Relaxed point defects in Zr8O15H2 (Pmm2)

Each is one defect in a periodic cell, named by the atoms that it adds and removes. Nearby atoms may have rearranged, and its site needn't be the most stable one. Unless it was free, the lattice is the bulk crystal's, which may come from another functional.

One Zr vacancy (H8O60Zr31), relaxed in r2SCAN:
99
Lattice="7.1605 -7.2688 0 0 -14.5377 0 14.321 -14.5377 -10.4324" pbc="T T T"
Zr 17.932 -29.075 -10.39
Zr 17.871 -21.807 -10.39
Zr 14.321 -14.538 -10.351
O 17.793 -30.903 -9.404
O 14.321 -27.153 -9.414
O 17.793 -27.248 -9.404
O 14.321 -23.572 -9.445
O 18.009 -23.634 -9.404
O 14.321 -20.041 -9.445
O 18.009 -19.979 -9.404
O 14.321 -16.46 -9.414
O 12.505 -25.344 -8.948
O 16.137 -25.344 -8.948
O 12.505 -18.269 -8.948
O 16.137 -18.269 -8.948
O 12.389 -21.807 -8.692
O 16.253 -21.807 -8.692
O 15.908 -29.075 -8.647
O 12.734 -14.538 -8.647
Zr 12.588 -27.125 -7.93
Zr 16.054 -27.125 -7.93
Zr 12.588 -16.488 -7.93
Zr 16.054 -16.488 -7.93
Zr 12.461 -23.631 -7.769
Zr 16.181 -23.631 -7.769
Zr 12.461 -19.982 -7.769
Zr 16.181 -19.982 -7.769
O 14.321 -23.264 -6.953
O 14.321 -20.349 -6.953
O 14.321 -27.052 -6.806
O 10.548 -23.282 -6.776
O 10.548 -20.331 -6.776
O 14.321 -16.561 -6.806
O 10.934 -16.013 -6.776
O 10.934 -13.063 -6.776
O 12.451 -25.349 -6.344
O 12.451 -18.264 -6.344
O 9.03 -18.08 -6.344
O 9.03 -10.996 -6.344
H 12.528 -22.777 -5.819
H 8.343 -22.178 -5.763
H 8.343 -21.435 -5.763
H 12.528 -20.836 -5.819
H 8.953 -15.508 -5.819
H 13.139 -14.909 -5.763
H 13.139 -14.166 -5.763
H 8.953 -13.567 -5.819
Zr 14.321 -21.807 -5.234
Zr 10.741 -18.172 -5.153
Zr 10.741 -10.903 -5.153
Zr 10.967 -21.807 -5.134
Zr 7.161 -18.379 -5.112
Zr 10.515 -14.538 -5.134
Zr 7.161 -10.696 -5.112
O 10.869 -23.692 -4.169
O 10.869 -19.921 -4.169
O 7.161 -16.447 -4.241
O 10.613 -16.423 -4.169
O 10.613 -12.652 -4.169
O 7.161 -12.628 -4.241
O 7.161 -20.028 -4.028
O 7.161 -9.047 -4.028
O 5.381 -18.261 -3.705
O 8.94 -18.261 -3.705
O 5.44 -14.538 -3.653
O 8.881 -14.538 -3.653
O 5.381 -10.815 -3.705
O 8.94 -10.815 -3.705
O 9.346 -21.807 -3.555
O 4.975 -7.269 -3.555
Zr 5.367 -16.438 -2.67
Zr 8.954 -16.438 -2.67
Zr 5.367 -12.638 -2.67
Zr 8.954 -12.638 -2.67
Zr 8.901 -23.55 -2.616
Zr 8.901 -20.063 -2.616
Zr 5.42 -9.012 -2.616
Zr 5.42 -5.525 -2.616
O 3.602 -16.413 -1.575
O 7.161 -16.337 -1.616
O 3.602 -12.662 -1.575
O 7.161 -12.738 -1.616
O 3.558 -9.145 -1.575
O 3.558 -5.393 -1.575
O 7.161 -20.126 -1.504
O 7.161 -8.95 -1.504
O 5.409 -18.183 -1.116
O 1.752 -10.914 -1.116
O 5.409 -10.892 -1.116
O 1.752 -3.623 -1.116
O 5.356 -14.538 -0.992
O 1.805 -7.269 -0.992
O 1.826 -14.538 -0.935
O 5.335 -7.269 -0.935
Zr 3.58 -10.903 -0.099
Zr 3.58 -3.634 -0.099
Zr 7.161 -18.074 -0.042
Zr 7.161 -14.538 -0.041
Zr 7.161 -11.002 -0.042
